Relaxed structures: InSb/In0.5Ga0.5Sb on In0.5Ga0.5Sb(001)

Each layer is strained to the substrate's lattice, and an alloy is one quasirandom cell.

A superlattice of the two layers (Ga12In36Sb48), relaxed in r2SCAN:
96
Lattice="8.935 0 0 0 8.935 0 0 0 39.2074" pbc="T T T"
In 4.483 4.493 0.915
In 8.916 4.49 0.855
In 4.484 8.91 0.863
In 8.916 8.909 0.859
Sb 2.216 4.49 2.549
Sb 2.231 8.91 2.532
Sb 6.717 4.47 2.587
Sb 6.701 8.931 2.57
In 2.23 2.229 4.21
In 6.705 2.228 4.258
In 2.229 6.705 4.258
In 6.705 6.706 4.264
Sb 0.013 2.231 5.929
Sb 4.455 2.233 5.922
Sb 0.002 6.704 5.949
Sb 4.465 6.701 5.94
In 0.003 0.005 7.626
In 4.464 0.004 7.62
In 0.003 4.462 7.623
In 4.465 4.463 7.621
Sb 2.234 0.001 9.311
Sb 6.701 0.002 9.306
Sb 2.234 4.467 9.314
Sb 6.701 4.466 9.31
In 2.231 2.231 10.998
In 6.704 2.231 10.998
In 2.231 6.704 10.998
In 6.704 6.704 10.998
Sb 0.001 2.232 12.69
Sb 4.467 2.222 12.677
Sb 0.002 6.703 12.694
Sb 4.466 6.713 12.682
In 4.463 4.464 14.343
In 0.005 0.003 14.386
In 4.464 0.003 14.387
In 0.005 4.465 14.381
Sb 6.683 4.465 16.036
Sb 2.234 0.015 16.088
Sb 6.702 0.004 16.07
Sb 2.254 4.454 16.054
In 6.683 2.25 17.741
In 2.255 6.687 17.735
In 6.683 6.687 17.731
In 2.256 2.249 17.788
Sb 8.914 2.32 19.428
Sb -0.001 6.625 19.389
Sb 4.494 2.229 19.498
Sb 4.472 6.706 19.457
Ga 4.485 4.485 20.949
Ga 8.914 4.49 20.95
Ga 4.491 8.916 20.967
In 8.918 8.923 21.006
Sb 2.234 4.473 22.393
Sb 2.351 0.002 22.518
Sb 6.696 4.543 22.47
Sb 6.589 8.852 22.593
In 2.281 2.28 24.139
In 6.661 2.271 24.143
In 2.273 6.661 24.14
Ga 6.659 6.658 24.094
Sb 8.82 6.697 25.632
Sb 0.005 2.229 25.761
Sb 4.581 6.594 25.755
Sb 4.471 2.341 25.885
Ga 4.508 4.509 27.399
In 8.897 4.506 27.38
In 4.506 8.895 27.389
In 8.89 8.888 27.384
Sb 2.333 4.574 28.912
Sb 6.604 4.471 29.024
Sb 2.231 8.826 29.021
Sb 6.698 0.002 29.135
In 2.268 2.268 30.538
Ga 2.27 6.663 30.542
Ga 6.664 2.271 30.558
Ga 6.669 6.668 30.55
Sb 0.001 6.594 31.968
Sb 8.835 2.343 32.069
Sb 4.471 6.696 32.081
Sb 4.566 2.234 32.183
Ga 4.498 4.5 33.618
Ga 8.898 4.505 33.601
Ga 4.505 8.898 33.617
In 8.901 8.902 33.577
Sb 2.227 4.472 35.032
Sb 2.32 0.001 35.106
Sb 6.701 4.571 35.149
Sb 6.619 8.828 35.223
In 2.252 2.258 36.754
In 6.683 2.252 36.76
In 2.246 6.682 36.757
Ga 6.679 6.678 36.779
Sb 8.842 6.7 38.329
Sb 0.002 2.231 38.414
Sb 4.552 6.675 38.368
Sb 4.466 2.257 38.456
